Relaxed point defects in SnCNSF (Pnma)

Each is one defect in a periodic cell, named by the atoms that it adds and removes. Nearby atoms may have rearranged, and its site needn't be the most stable one. Unless it was free, the lattice is the bulk crystal's, which may come from another functional.

S in place of one C atom (C15F16N16S17Sn16, charge +1, atomic moments summing to 0.7 μB), loosely relaxed in r2SCAN+rVV10:
80
Lattice="7.599 -8.5847 0 7.599 8.5847 0 0 0 11.9052" pbc="T T T"
F 8.295 -5.3 0.217
F 8.2 -1.023 0.259
F 8.215 3.24 0.298
N 12.767 -1.038 0.496
N 5.257 3.334 0.48
F 8.116 7.527 0.526
N 5.223 -5.218 0.553
N 5.269 -1.111 0.579
Sn 1.168 1.087 1.058
Sn 8.674 -3.206 1.154
Sn 8.569 1.114 1.18
C 4.373 -1.157 1.348
C 11.893 -1.045 1.288
C 4.38 3.345 1.271
C 11.925 3.284 1.318
Sn 8.61 5.398 1.289
S 10.731 -1.066 2.407
S 10.749 3.194 2.418
S 3.224 3.345 2.389
S 3.205 -1.196 2.456
S 6.93 -5.471 3.504
S 6.944 -1.122 3.611
S 6.892 3.216 3.643
S 6.885 7.501 3.628
C 8.132 -5.432 4.558
C 8.111 -1.167 4.723
Sn 4.863 0.958 4.726
Sn 12.333 0.974 4.745
C 8.088 3.193 4.725
C 8.07 7.442 4.718
Sn 4.832 -3.296 4.786
Sn 4.812 5.309 4.838
N 9.08 -5.383 5.271
N 1.376 -1.201 5.476
N 9.004 -1.213 5.494
N 8.996 3.172 5.481
F 11.937 -1.175 5.743
F 4.394 -1.117 5.662
F 4.378 3.103 5.747
F 11.986 3.147 5.657
F 3.228 -3.253 6.334
F 10.749 0.995 6.32
F 3.101 1.07 6.253
F 10.835 -3.473 6.511
N 6.254 -3.322 6.519
N 6.213 0.967 6.453
N 13.752 1.004 6.454
N 6.247 5.312 6.502
Sn 10.247 -5.519 6.977
C 7.087 -7.44 7.156
C 7.187 -3.455 7.228
Sn 2.753 -1.197 7.177
C 7.086 1.008 7.245
Sn 10.371 3.15 7.206
Sn 10.31 -1.073 7.267
C 7.137 5.353 7.276
S 8.309 -7.293 8.21
S 8.416 -3.609 8.273
S 8.242 1.055 8.368
S 8.309 5.404 8.384
S 3.776 2.644 9.18
S 4.377 -3.219 9.53
S 12.167 -2.835 9.537
S 12.035 1.059 9.512
S 3.388 0.77 10.122
C 10.997 -2.975 10.636
C 10.871 1.086 10.629
Sn 6.55 -5.35 10.707
C 3.247 -3.178 10.679
Sn 6.57 -1.053 10.732
Sn 6.634 3.336 10.687
Sn 14.212 -0.996 10.755
N 2.259 0.735 11.117
F 7.072 -3.167 11.446
N 10.108 -3.098 11.402
N 9.987 1.113 11.41
F 6.927 1.112 11.532
N 9.986 5.447 11.487
F 7.035 5.412 11.581
F 6.96 -7.437 11.7

C in place of one F atom (C17F15N16S16Sn16, charge +1), loosely relaxed in r2SCAN+rVV10:
80
Lattice="7.599 -8.5847 0 7.599 8.5847 0 0 0 11.9052" pbc="T T T"
F 8.234 -5.346 0.098
F 8.21 7.583 0.181
F 8.243 3.275 0.27
N 5.195 -1.04 0.419
F 8.179 -1.04 0.399
N 5.278 3.324 0.486
N 12.799 -1.082 0.587
N 5.281 -5.305 0.67
Sn 1.055 1.121 1.03
Sn 8.66 5.466 1.145
Sn 8.634 -3.2 1.207
C 4.319 -1.041 1.209
C 4.367 3.273 1.237
C 11.881 -1.135 1.331
Sn 8.557 1.128 1.293
C 11.917 3.293 1.357
S 3.161 -1.034 2.329
S 3.171 3.189 2.31
S 10.689 -1.197 2.414
S 10.664 3.312 2.366
S 7.031 7.586 3.474
S 7.122 -5.508 3.564
S 6.898 -1.059 3.567
S 6.926 3.2 3.651
Sn 4.936 -3.284 4.641
Sn 12.328 0.962 4.623
C 8.179 7.622 4.586
C 8.25 -5.786 4.677
C 8.063 -1.074 4.68
C 8.09 3.171 4.761
Sn 4.702 5.162 4.916
Sn 4.72 1.077 5.339
N 1.462 -0.924 5.377
N 9.114 -6.022 5.457
N 8.939 -1.069 5.472
F 11.957 -1.116 5.521
N 8.969 3.149 5.55
F 11.966 3.21 5.5
F 4.468 -1.26 5.681
F 4.446 3.222 6.117
F 3.074 -3.18 6.183
F 10.651 -3.212 6.246
F 10.795 1.062 6.224
N 6.192 -3.364 6.427
N 13.685 1.001 6.354
N 6.499 0.979 6.578
N 6.243 5.53 6.569
Sn 2.746 -1.287 6.997
Sn 10.36 -1.207 7.138
Sn 10.464 3.071 7.123
C 6.863 -7.53 7.238
C 7.043 -3.232 7.238
C 7.202 5.678 7.228
Sn 10.023 -5.747 7.428
C 3.482 0.745 7.443
C 7.361 1.056 7.379
S 8.457 5.8 8.269
S 8.153 -3.086 8.389
S 7.893 -7.48 8.476
S 8.514 1.135 8.501
S 4.433 0.84 8.903
S 4.241 -2.692 9.176
S 11.994 -3.308 9.466
S 11.987 1.055 9.583
C 3.283 1.03 10.152
C 3.214 -2.908 10.415
C 10.859 -3.2 10.604
Sn 6.454 -5.29 10.713
Sn 6.685 -1.035 10.711
Sn 14.02 -1.04 10.664
C 10.858 1.058 10.732
Sn 6.64 3.282 10.691
N 2.486 1.095 11.01
N 10.068 5.47 11.305
N 9.99 -3.119 11.399
F 7.06 5.389 11.442
F 6.946 -7.451 11.502
F 6.966 -3.149 11.53
N 9.996 1.059 11.537
F 6.967 1.134 11.602

C in place of one F atom (C17F15N16S16Sn16, charge +3), loosely relaxed in r2SCAN+rVV10:
80
Lattice="7.599 -8.5847 0 7.599 8.5847 0 0 0 11.9052" pbc="T T T"
F 8.279 3.236 0.243
F 8.266 -5.368 0.303
F 8.24 -1.067 0.331
F 8.128 7.52 0.402
N 5.274 -5.343 0.538
N 5.235 -1.076 0.531
N 12.763 -1.069 0.503
N 5.263 3.253 0.488
Sn 8.67 -3.228 1.223
Sn 8.656 1.094 1.211
Sn 8.667 5.409 1.164
C 4.331 -1.067 1.291
C 11.901 -1.057 1.308
Sn 0.963 1.041 1.317
C 4.367 3.18 1.254
C 11.975 3.23 1.305
S 3.145 -1.059 2.385
S 3.203 3.097 2.367
S 10.807 3.222 2.416
S 10.769 -1.041 2.458
S 6.91 -5.283 3.534
S 6.954 7.464 3.491
S 6.882 -0.992 3.645
S 6.863 3.057 3.645
Sn 12.42 -3.118 4.611
Sn 12.467 1.089 4.627
C 8.094 7.409 4.622
C 8.08 -5.286 4.65
Sn 4.929 -3.295 4.696
C 8.102 -0.982 4.709
Sn 5 1.147 4.746
C 8.077 3.018 4.722
N 8.963 -5.31 5.432
N 1.359 -1.198 5.426
N 9.026 -0.975 5.442
F 12.068 -1.076 5.532
N 9 2.999 5.454
F 12.053 3.206 5.618
F 4.316 3.094 5.701
F 4.291 -1.079 6.036
F 3.063 -3.293 6.173
F 10.795 -3.186 6.163
F 10.944 1.062 6.266
N 14.115 1.062 6.352
N 6.223 5.421 6.373
N 6.229 -3.267 6.464
N 6.32 1.125 6.486
C 7.397 -7.538 7.121
Sn 10.331 -5.074 7.146
Sn 2.601 -1.502 7.106
C 7.116 5.485 7.133
C 7.123 -3.186 7.23
Sn 10.409 -1.028 7.167
Sn 10.409 3.049 7.176
C 7.21 1.075 7.26
C 2.429 0.547 7.797
S 8.299 -3.101 8.333
S 8.285 5.534 8.269
S 8.419 -7.575 8.446
S 8.389 1.027 8.362
S 3.684 0.988 8.943
S 4.18 -2.717 9.11
S 12.051 -3.177 9.486
S 12.065 1.064 9.495
C 3.132 -2.872 10.35
C 3.023 0.834 10.477
C 10.911 -3.196 10.628
C 10.918 1.053 10.631
Sn 14.116 -1.07 10.705
Sn 6.648 3.243 10.71
Sn 6.64 -5.359 10.757
Sn 6.656 -1.064 10.762
N 9.988 5.563 11.248
N 10.043 -3.22 11.427
N 10.05 1.042 11.428
N 2.44 0.861 11.49
F 7.044 5.353 11.504
F 7.046 -7.475 11.569
F 7.017 -3.2 11.564
F 6.992 1.085 11.575

C in place of one F atom (C17F15N16S16Sn16, charge +5), loosely relaxed in r2SCAN+rVV10:
80
Lattice="7.599 -8.5847 0 7.599 8.5847 0 0 0 11.9052" pbc="T T T"
F 8.36 -1.105 0.266
F 8.354 3.249 0.264
F 8.162 -5.417 0.379
N 5.322 -0.941 0.394
N 5.311 3.073 0.373
F 8.14 7.553 0.396
N 5.171 -5.347 0.721
N 12.753 -1.083 0.722
Sn 8.762 -3.296 1.122
Sn 8.743 5.431 1.12
C 4.45 -0.972 1.191
C 4.444 3.097 1.176
Sn 8.614 1.068 1.26
Sn 8.54 -7.516 1.424
C 11.866 -0.993 1.495
C 11.881 3.153 1.493
S 3.296 -1.008 2.322
S 3.3 3.122 2.317
S 10.712 -0.911 2.622
S 10.724 3.075 2.617
S 6.887 -5.375 3.489
S 6.891 7.547 3.476
S 6.981 -1.198 3.663
S 6.958 3.327 3.671
C 8.082 -5.536 4.547
Sn 4.817 -3.397 4.595
Sn 12.427 -3.018 4.551
Sn 5.227 1.059 4.596
C 8.071 7.683 4.553
C 8.148 -1.143 4.783
Sn 12.373 1.083 4.762
C 8.134 3.258 4.78
N 9.016 -5.705 5.254
N 1.392 -0.754 5.282
N 9.029 3.19 5.546
N 9.036 -1.091 5.558
F 11.965 -1.125 5.663
F 11.959 3.271 5.672
F 10.811 -3.62 6.041
F 3.166 -2.845 6.057
F 4.279 -0.471 6.092
F 4.284 2.561 6.108
N 6.647 1.05 6.272
N 6.282 5.533 6.298
N 6.234 -3.346 6.372
F 10.898 1.071 6.443
N 14.033 1.099 6.669
Sn 10.177 -5.367 6.962
Sn 2.571 -1.081 6.979
C 7.17 5.774 7.024
C 7.154 -3.61 7.051
C 7.43 1.054 7.146
Sn 10.376 -1.012 7.293
Sn 10.355 3.145 7.294
C 7.272 -7.496 7.484
C 2.337 1.07 7.909
S 8.368 -3.845 8.125
S 8.346 5.993 8.144
S 8.503 1.059 8.367
S 8.338 -7.508 8.78
S 4.058 -2.295 8.931
S 4.059 4.452 8.91
S 3.726 1.087 9.116
S 11.969 1.087 9.497
C 10.671 -3.826 10.187
C 3.058 -2.612 10.195
C 2.976 1.049 10.584
Sn 6.791 -1.091 10.7
C 10.924 1.077 10.732
Sn 6.792 3.235 10.692
Sn 6.448 -5.382 10.886
Sn 14.037 -1.062 10.891
N 10.005 -3.527 11.109
N 9.971 5.672 11.101
F 7.161 1.07 11.38
F 7.028 -3.222 11.616
N 2.418 1.022 11.607
N 10.155 1.069 11.623
F 7.007 5.359 11.616
F 6.927 -7.512 11.665

C in place of one F atom (C17F15N16S16Sn16, charge -1, atomic moments summing to 1.2 μB), loosely relaxed in r2SCAN+rVV10:
80
Lattice="7.599 -8.5847 0 7.599 8.5847 0 0 0 11.9052" pbc="T T T"
F 8.205 -5.373 0.323
F 8.194 -1.091 0.313
F 8.202 3.206 0.312
F 8.207 7.495 0.315
N 5.198 -5.367 0.51
N 5.178 -1.08 0.513
N 12.794 -1.071 0.51
N 5.192 3.214 0.542
Sn 8.613 -3.235 1.222
Sn 1 1.056 1.224
Sn 8.61 1.057 1.212
Sn 8.619 5.343 1.217
C 4.298 -1.062 1.301
C 11.897 -1.074 1.278
C 4.305 3.191 1.321
C 11.901 3.21 1.28
S 10.718 -1.074 2.374
S 3.139 -1.04 2.42
S 3.14 3.169 2.434
S 10.726 3.206 2.38
S 6.951 -5.374 3.513
S 6.972 -1.064 3.52
S 6.979 3.213 3.505
S 6.962 7.527 3.512
C 8.118 -5.275 4.619
C 8.122 -1.071 4.645
C 8.124 3.2 4.637
Sn 12.397 1.103 4.718
Sn 4.842 5.42 4.71
C 8.096 7.45 4.662
Sn 4.798 -3.167 4.771
Sn 4.716 1.117 4.826
N 9.006 -5.185 5.393
N 8.995 -1.075 5.441
N 8.996 3.186 5.434
N 1.351 -1.203 5.471
F 12.029 -1.02 5.596
F 12.039 3.159 5.638
F 4.538 3.357 5.61
F 4.472 -1.17 5.658
F 3.193 -3.342 6.22
F 10.829 -3.124 6.213
F 10.777 1.064 6.246
C 3.089 1.089 6.296
N 6.22 1.103 6.432
N 13.823 1.077 6.396
N 6.212 5.479 6.414
N 6.2 -3.264 6.459
Sn 10.398 -1.09 7.127
Sn 2.817 3.129 7.074
Sn 10.385 3.262 7.137
C 7.052 -7.521 7.235
Sn 2.721 -0.889 7.216
C 7.076 1.076 7.244
C 7.042 5.34 7.243
C 7.066 -3.212 7.26
S 8.144 -7.537 8.42
S 8.217 -3.169 8.384
S 8.216 1.041 8.382
S 8.148 5.194 8.4
S 12.061 -3.236 9.537
S 4.451 1.082 9.54
S 12.069 1.064 9.536
S 4.482 -3.267 9.555
C 3.296 -3.257 10.642
C 10.89 -3.237 10.642
C 3.269 1.067 10.632
C 10.884 1.055 10.626
Sn 6.567 -5.36 10.694
Sn 6.554 -1.083 10.695
Sn 14.173 -1.095 10.696
Sn 6.549 3.21 10.702
N 9.998 -3.234 11.415
N 9.982 1.048 11.388
N 2.368 1.056 11.396
N 9.986 5.339 11.397
F 6.976 -7.529 11.606
F 6.984 -3.231 11.608
F 6.97 1.052 11.612
F 6.976 5.348 11.615

C in place of one F atom (C17F15N16S16Sn16, charge -3), loosely relaxed in r2SCAN+rVV10:
80
Lattice="7.599 -8.5847 0 7.599 8.5847 0 0 0 11.9052" pbc="T T T"
F 8.228 -5.373 0.289
F 8.186 -1.067 0.314
F 8.2 3.207 0.306
F 8.228 7.51 0.291
N 5.171 -5.36 0.505
N 5.189 -1.086 0.55
N 12.767 -1.056 0.525
N 5.213 3.23 0.559
Sn 8.618 -3.256 1.23
Sn 8.543 1.064 1.245
Sn 8.627 5.378 1.229
C 4.291 -1.089 1.318
C 11.865 -1.058 1.287
Sn 1.014 1.06 1.266
C 4.303 3.227 1.312
C 11.874 3.204 1.275
S 3.118 -1.097 2.421
S 10.679 -1.059 2.375
S 3.121 3.228 2.406
S 10.696 3.181 2.371
S 6.929 -5.393 3.384
S 6.933 7.521 3.389
S 7.109 -1.243 3.52
S 7.102 3.407 3.523
C 8.14 -5.032 4.404
C 8.116 7.178 4.445
C 8.209 -1.154 4.683
Sn 4.577 1.067 4.699
Sn 12.446 1.068 4.745
C 8.205 3.3 4.681
Sn 4.8 -3.203 4.806
Sn 4.779 5.347 4.826
N 9.044 -4.757 5.111
N 8.998 6.913 5.184
N 9.046 -1.061 5.513
N 9.044 3.191 5.507
F 4.582 -1.248 5.614
F 12.092 -0.953 5.677
F 12.097 3.095 5.67
F 4.573 3.39 5.661
C 2.889 1.069 5.954
F 10.788 1.075 6.263
F 3.331 -3.418 6.354
N 6.277 -3.359 6.428
F 10.925 -3.024 6.392
N 6.299 1.063 6.43
N 13.897 1.078 6.387
N 6.262 5.5 6.438
Sn 2.683 -0.703 6.993
Sn 2.652 2.835 6.984
Sn 10.44 -1.064 7.193
Sn 10.441 3.215 7.185
C 7.033 -7.526 7.311
C 7.081 -3.197 7.278
C 7.106 1.069 7.287
C 7.074 5.346 7.281
S 8.157 -3.033 8.461
S 8.211 1.074 8.485
S 8.163 5.192 8.455
S 8.021 -7.548 8.577
S 4.489 -3.207 9.545
S 12.076 -3.236 9.545
S 4.471 1.086 9.57
S 12.081 1.081 9.624
C 3.294 -3.23 10.62
C 10.887 -3.224 10.627
Sn 6.582 -5.332 10.698
Sn 6.548 -1.066 10.69
Sn 14.17 -1.099 10.709
C 3.294 1.071 10.666
C 10.87 1.068 10.684
Sn 6.548 3.219 10.687
N 9.974 -3.22 11.377
N 2.378 1.058 11.413
N 9.954 1.056 11.43
N 9.975 5.341 11.366
F 6.969 -7.517 11.65
F 6.965 -3.229 11.634
F 6.938 1.073 11.635
F 6.964 5.369 11.64

C in place of one F atom (C17F15N16S16Sn16, charge +2, atomic moments summing to 0.6 μB), loosely relaxed in r2SCAN+rVV10:
80
Lattice="7.599 -8.5847 0 7.599 8.5847 0 0 0 11.9052" pbc="T T T"
F 8.234 -1.081 0.29
F 8.232 3.211 0.282
F 8.196 -5.366 0.373
F 8.157 7.495 0.398
N 5.213 -5.339 0.523
N 5.219 -1.111 0.544
N 12.792 -1.107 0.486
N 5.221 3.266 0.51
Sn 8.684 -3.257 1.229
Sn 8.632 1.063 1.187
Sn 8.656 5.37 1.225
Sn 8.507 -7.538 1.334
C 4.307 -1.086 1.294
C 11.931 -1.075 1.292
C 4.321 3.208 1.273
C 11.932 3.221 1.31
S 3.119 -1.051 2.385
S 10.802 -1.037 2.443
S 3.15 3.145 2.379
S 10.784 3.188 2.441
S 6.958 -5.322 3.523
S 6.97 7.501 3.537
S 6.918 -0.972 3.566
S 6.909 3.091 3.577
C 8.109 -5.356 4.649
Sn 4.853 -3.261 4.645
Sn 5.005 1.076 4.649
Sn 4.874 5.471 4.618
C 8.115 -0.932 4.653
Sn 12.483 1.091 4.668
C 8.113 3.052 4.657
C 8.112 7.513 4.676
N 8.976 -5.417 5.448
N 9.027 -0.904 5.4
N 9.03 3.027 5.397
N 1.373 -1.035 5.483
F 12.094 -1.061 5.552
F 12.093 3.215 5.568
F 4.29 -0.934 5.703
F 4.301 3.051 5.68
F 3.122 -3.284 6.038
F 10.736 -3.158 6.001
F 10.96 1.07 6.28
N 6.122 -3.162 6.443
N 6.296 1.073 6.429
N 14.118 1.082 6.446
N 6.13 5.338 6.417
Sn 10.369 -5.074 7.093
Sn 2.768 -1.346 7.132
Sn 10.414 -1.027 7.112
Sn 10.41 3.174 7.118
C 7.421 -7.485 7.191
C 7.024 -3.136 7.205
C 7.186 1.062 7.206
C 7.025 5.298 7.187
C 2.528 1.056 7.704
S 8.212 -3.114 8.298
S 8.365 1.053 8.309
S 8.202 5.256 8.291
S 8.48 -7.468 8.482
S 3.767 1.124 9.039
S 4.458 -3.265 9.514
S 12.07 -3.171 9.502
S 12.066 1.071 9.49
C 2.984 1.037 10.489
C 3.299 -3.226 10.636
C 10.91 -3.22 10.621
C 10.904 1.061 10.609
Sn 6.572 -5.333 10.73
Sn 6.606 -1.109 10.741
Sn 14.174 -1.108 10.706
Sn 6.623 3.246 10.722
N 10.028 -3.269 11.404
N 10.022 1.053 11.392
N 10.019 5.395 11.423
N 2.395 0.987 11.497
F 7.033 5.34 11.537
F 7.022 -7.514 11.603
F 7.027 -3.209 11.582
F 6.948 1.062 11.594

C in place of one F atom (C17F15N16S16Sn16, charge +4, atomic moments summing to 0.7 μB), loosely relaxed in r2SCAN+rVV10:
80
Lattice="7.599 -8.5847 0 7.599 8.5847 0 0 0 11.9052" pbc="T T T"
F 8.2 -5.418 0.327
F 8.305 3.243 0.288
F 8.276 -1.101 0.351
N 5.267 -0.986 0.443
N 5.273 3.103 0.402
F 8.12 7.533 0.395
N 5.2 -5.373 0.65
N 12.768 -1.059 0.652
Sn 8.72 -3.272 1.2
C 4.385 -1.003 1.228
Sn 8.609 1.083 1.245
C 4.4 3.103 1.197
Sn 8.696 5.409 1.163
C 11.873 -1.024 1.421
Sn 0.946 1.066 1.377
C 11.901 3.162 1.415
S 3.22 -1.024 2.345
S 3.254 3.098 2.332
S 10.714 -0.997 2.543
S 10.739 3.124 2.535
S 6.834 -5.358 3.491
S 6.905 7.542 3.492
S 6.979 -1.181 3.625
S 6.96 3.262 3.658
C 8.061 -5.412 4.537
Sn 4.874 -3.381 4.626
Sn 12.465 -3.036 4.552
Sn 5.17 1.044 4.602
C 8.081 7.573 4.589
C 8.162 -1.136 4.726
Sn 12.394 1.089 4.723
C 8.149 3.206 4.753
N 9.013 -5.488 5.232
N 1.388 -0.957 5.345
N 9.06 -1.093 5.491
N 9.051 3.152 5.512
F 12.011 -1.1 5.595
F 12.004 3.248 5.654
F 4.283 2.668 5.895
F 4.258 -0.579 6.042
F 10.882 -3.437 6.094
F 3.205 -2.996 6.157
N 6.578 1.039 6.275
N 6.281 5.508 6.312
N 6.223 -3.256 6.388
F 10.93 1.069 6.394
N 14.053 1.1 6.547
Sn 10.229 -5.272 6.975
Sn 2.597 -1.235 7.042
C 7.133 -3.362 7.128
C 7.386 1.032 7.129
C 7.17 5.643 7.064
Sn 10.404 -1.079 7.232
Sn 10.381 3.111 7.268
C 7.298 -7.503 7.355
C 2.351 0.888 7.854
S 8.341 -3.47 8.207
S 8.344 5.769 8.193
S 8.48 1.022 8.324
S 8.335 -7.535 8.67
S 4.118 -2.44 9.082
S 3.688 1.122 9.059
S 11.81 -3.758 9.205
S 11.987 1.05 9.507
C 3.08 -2.725 10.308
C 10.775 -3.522 10.429
C 2.975 0.975 10.539
Sn 6.753 -1.098 10.729
C 10.907 1.05 10.708
Sn 6.739 3.246 10.682
Sn 6.52 -5.357 10.833
Sn 14.07 -1.081 10.825
N 9.948 5.598 11.193
N 10.013 -3.306 11.305
F 7.094 1.067 11.441
F 6.978 -7.516 11.608
F 6.996 -3.223 11.622
N 2.412 0.937 11.56
N 10.099 1.047 11.565
F 6.976 5.34 11.606

C in place of one F atom (C17F15N16S16Sn16, charge -2, atomic moments summing to 0.5 μB), loosely relaxed in r2SCAN+rVV10:
80
Lattice="7.599 -8.5847 0 7.599 8.5847 0 0 0 11.9052" pbc="T T T"
F 8.208 -5.37 0.305
F 8.191 -1.073 0.302
F 8.195 3.208 0.298
F 8.207 7.506 0.306
N 5.189 -5.358 0.525
N 5.178 -1.085 0.533
N 12.785 -1.069 0.525
N 5.188 3.234 0.548
Sn 8.624 -3.237 1.227
Sn 0.998 1.06 1.231
Sn 8.571 1.061 1.225
Sn 8.627 5.359 1.225
C 4.284 -1.09 1.304
C 11.882 -1.068 1.286
C 4.287 3.23 1.311
C 11.885 3.213 1.286
S 3.107 -1.098 2.403
S 10.696 -1.066 2.373
S 3.105 3.227 2.403
S 10.697 3.196 2.372
S 6.983 -5.398 3.48
S 7.055 -1.189 3.477
S 7.059 3.339 3.473
S 6.984 7.548 3.474
C 8.128 -5.286 4.616
C 8.173 -1.127 4.627
C 8.171 3.26 4.627
C 8.124 7.447 4.615
Sn 4.804 -3.213 4.75
Sn 12.411 1.071 4.727
Sn 4.818 5.356 4.737
Sn 4.689 1.072 4.786
N 8.99 -5.184 5.415
N 1.382 -1.229 5.42
N 9.02 -1.065 5.449
N 9.013 3.183 5.452
F 4.52 -1.243 5.607
F 12.069 -0.986 5.64
F 12.061 3.132 5.642
F 4.537 3.387 5.597
F 3.208 -3.379 6.211
F 10.831 -3.066 6.209
C 3.107 1.078 6.243
F 10.779 1.068 6.25
N 6.203 -3.316 6.442
N 6.216 1.077 6.436
N 13.844 1.082 6.392
N 6.222 5.472 6.424
Sn 10.41 -1.1 7.134
Sn 10.401 3.241 7.139
Sn 2.756 -0.827 7.161
Sn 2.766 2.99 7.154
C 7.022 -7.509 7.279
C 7.035 -3.201 7.272
C 7.063 1.068 7.255
C 7.042 5.335 7.261
S 8.147 -3.088 8.427
S 8.202 1.059 8.404
S 8.143 5.198 8.425
S 8.059 -7.517 8.509
S 4.458 1.072 9.549
S 4.49 -3.252 9.55
S 12.09 -3.19 9.554
S 12.068 1.071 9.569
C 3.297 -3.251 10.629
C 10.898 -3.204 10.633
C 3.271 1.064 10.634
C 10.87 1.061 10.645
Sn 6.563 -5.347 10.696
Sn 6.544 -1.08 10.689
Sn 14.16 -1.091 10.698
Sn 6.541 3.221 10.692
N 9.987 -3.218 11.386
N 2.361 1.057 11.388
N 9.963 1.054 11.402
N 9.983 5.337 11.379
F 6.963 -7.518 11.63
F 6.973 -3.224 11.618
F 6.947 1.067 11.62
F 6.972 5.358 11.621

C in place of one N atom (C17F16N15S16Sn16, charge -1), loosely relaxed in r2SCAN+rVV10:
80
Lattice="7.599 -8.5847 0 7.599 8.5847 0 0 0 11.9052" pbc="T T T"
F 8.194 -1.048 0.297
F 8.194 3.197 0.303
F 8.16 -5.324 0.378
F 8.157 7.472 0.386
N 5.181 -5.352 0.494
N 12.779 -1.066 0.494
N 5.199 -1.04 0.458
N 5.196 3.207 0.456
Sn 8.548 -3.156 1.168
Sn 1.158 1.07 1.182
Sn 8.593 1.07 1.169
C 4.322 3.216 1.25
Sn 8.554 5.297 1.172
C 4.324 -1.061 1.25
C 11.909 -1.058 1.291
C 11.911 3.212 1.291
S 3.181 -1.103 2.384
S 10.758 -1.049 2.419
S 3.18 3.244 2.384
S 10.76 3.188 2.42
S 6.946 -5.31 3.62
S 6.927 -1.051 3.58
S 6.926 3.207 3.579
S 6.943 7.469 3.617
C 8.12 -5.344 4.719
C 8.108 -1.077 4.676
Sn 4.798 1.074 4.723
Sn 12.45 1.073 4.745
C 8.107 3.217 4.675
C 8.117 7.484 4.717
Sn 4.816 -3.213 4.755
Sn 4.814 5.359 4.757
N 9.006 -1.095 5.444
N 9.004 3.222 5.444
N 9.018 -5.376 5.486
N 1.415 -1.084 5.485
F 4.409 -1.06 5.658
F 12.016 -1.078 5.652
F 4.411 3.203 5.662
F 12.017 3.22 5.652
F 3.211 -3.22 6.31
F 10.812 -3.218 6.314
F 3.182 1.074 6.279
F 10.8 1.074 6.261
N 6.233 1.08 6.398
N 6.2 -3.195 6.467
N 13.813 1.081 6.47
N 6.203 5.363 6.464
C 7.109 -7.51 7.241
Sn 10.396 -5.407 7.219
C 7.096 -3.209 7.238
Sn 10.385 -1.083 7.161
Sn 2.797 -1.037 7.215
C 7.099 1.074 7.198
Sn 10.384 3.227 7.161
C 7.097 5.361 7.236
S 8.264 -3.225 8.342
S 8.244 1.067 8.333
S 8.264 5.36 8.343
S 8.268 -7.517 8.36
S 4.433 -3.209 9.513
S 12.034 -3.221 9.514
S 4.612 1.082 9.467
S 12.029 1.077 9.485
C 3.258 -3.224 10.615
C 10.858 -3.218 10.615
Sn 6.469 -0.982 10.586
C 3.372 1.076 10.564
C 10.874 1.071 10.606
Sn 6.47 3.138 10.588
Sn 6.619 -5.391 10.739
Sn 14.219 -1.045 10.744
C 2.419 1.067 11.348
N 9.967 -3.207 11.389
N 9.996 1.066 11.396
N 9.967 5.339 11.389
F 6.997 1.075 11.527
F 6.942 -7.511 11.614
F 6.964 -3.231 11.578
F 6.965 5.378 11.587

C in place of one S atom (C17F16N16S15Sn16, charge -2), loosely relaxed in r2SCAN+rVV10:
80
Lattice="7.599 -8.5847 0 7.599 8.5847 0 0 0 11.9052" pbc="T T T"
F 8.214 -5.367 0.283
F 8.226 -1.065 0.263
F 8.229 3.207 0.259
F 8.216 7.509 0.278
N 5.248 -5.401 0.428
N 12.85 -1.018 0.428
N 5.205 -1.08 0.545
N 5.209 3.25 0.549
Sn 8.648 -3.226 1.16
C 11.964 -1.026 1.212
Sn 0.971 1.065 1.236
Sn 8.658 1.067 1.19
C 11.963 3.176 1.214
Sn 8.648 5.357 1.157
C 4.285 -1.065 1.286
C 4.287 3.217 1.286
S 3.073 -1.05 2.347
S 10.805 -1.031 2.327
S 3.072 3.181 2.343
S 10.805 3.164 2.329
S 7.065 -5.204 3.449
S 7.059 7.354 3.446
S 7.04 -1.029 3.467
S 7.04 3.188 3.468
C 8.174 -1.033 4.609
C 8.175 3.181 4.609
C 8.073 -5.307 4.703
C 8.067 7.449 4.703
Sn 4.694 -3.024 4.805
Sn 4.753 1.075 4.835
Sn 4.689 5.176 4.806
Sn 12.714 1.075 5.011
N 9.033 -1.037 5.419
N 9.033 3.175 5.42
N 8.827 -5.387 5.609
N 1.219 -1.064 5.612
F 4.47 -1.034 5.573
F 4.472 3.186 5.58
F 12.092 -1.069 5.66
F 12.094 3.218 5.663
F 10.834 1.075 6.235
F 3.163 -3.306 6.254
F 10.761 -3.135 6.258
N 6.17 -3.119 6.43
F 3.248 1.074 6.415
N 6.235 1.08 6.443
N 6.167 5.289 6.429
N 13.732 1.081 6.862
Sn 10.465 -1.102 7.103
Sn 10.465 3.248 7.107
C 7.026 -3.123 7.239
C 7.023 5.276 7.239
C 7.26 -7.509 7.334
C 7.085 1.075 7.261
Sn 9.774 -5.777 7.59
Sn 2.176 -0.664 7.588
C 8.436 -7.512 7.925
S 8.166 -3.141 8.378
S 8.215 1.07 8.407
S 8.163 5.279 8.377
S 4.516 -3.244 9.495
S 12.115 -3.181 9.499
S 4.405 1.077 9.522
S 12.092 1.079 9.493
Sn 6.626 -5.388 10.609
C 3.316 -3.233 10.565
C 10.913 -3.216 10.565
Sn 14.221 -1.033 10.604
C 10.92 1.067 10.602
Sn 6.564 -1.067 10.687
C 3.298 1.067 10.69
Sn 6.562 3.227 10.687
N 9.989 -3.264 11.303
N 9.993 5.377 11.304
N 10.006 1.056 11.352
F 7.041 -7.513 11.502
N 2.457 1.058 11.516
F 6.996 -3.22 11.571
F 6.959 1.072 11.614
F 7 5.362 11.565
